Relaxed structures: Imm2 Cu2GeTe3(010) on F-43m InP(110)

1 cell of Cu2GeTe3(010) on 1 of InP(110), with [100] along [1-10]; the film is strained by +0.0% and −2.8% in the plane and +1.1% along its normal. The learned potential PET-MAD placed the film on the substrate, for up to three pairs of terminations. DFT then relaxed up to 6 Å on each side of the interface, with the rest of the substrate held and the rest of the film rigid, and the same atoms of each slab alone.

The interface (4 Cu, 2 Ge, 11 In, 11 P and 6 Te atoms), relaxed in r2SCAN+rVV10:
34
Lattice="4.162 0 0 0 5.886 0 0 0 48" pbc="T T F"
P 2.079 4.235 7.04
In 4.16 5.468 7.701
In 2.084 2.93 9.261
P 0.002 1.466 9.361
P 2.082 4.383 11.394
In 0.002 5.865 11.454
P 0 1.472 13.501
In 2.081 2.943 13.501
In 0 0 15.581
P 2.081 4.415 15.581
P 0 1.472 17.663
In 2.081 2.943 17.663
In 0 0 19.743
P 2.081 4.415 19.743
P 0 1.472 21.825
In 2.081 2.943 21.825
P 2.079 4.405 23.915
In 4.16 5.875 23.89
P 4.158 1.476 25.964
In 2.077 2.945 26.017
In 4.156 5.734 27.904
P 2.075 4.333 28.149
Cu 2.072 3.161 30.044
Te 4.153 1.699 30.155
Ge 4.152 0.234 32.304
Te 2.071 4.417 32.283
Cu 2.072 3.045 34.412
Te 4.153 1.628 34.487
Cu 4.152 0.1 36.513
Te 2.07 4.569 36.452
Te 4.153 1.534 38.607
Ge 2.074 3.214 38.681
Cu 4.149 5.569 40.264
Te 2.068 4.379 40.969

The strained slab of Imm2 Cu2GeTe3(010) alone (4 Cu, 2 Ge and 6 Te atoms), relaxed in r2SCAN+rVV10:
12
Lattice="4.162 0 0 0 5.886 0 0 0 25.6" pbc="T T F"
Te 4.145 1.444 7.298
Cu 2.064 2.628 7.993
Ge 4.146 0.261 9.582
Te 2.065 4.441 9.673
Te 4.15 1.619 11.812
Cu 2.069 3.027 11.774
Te 2.068 4.567 13.793
Cu 4.15 0.098 13.855
Te 4.151 1.532 15.948
Ge 2.072 3.212 16.022
Cu 4.147 5.567 17.605
Te 2.066 4.377 18.311
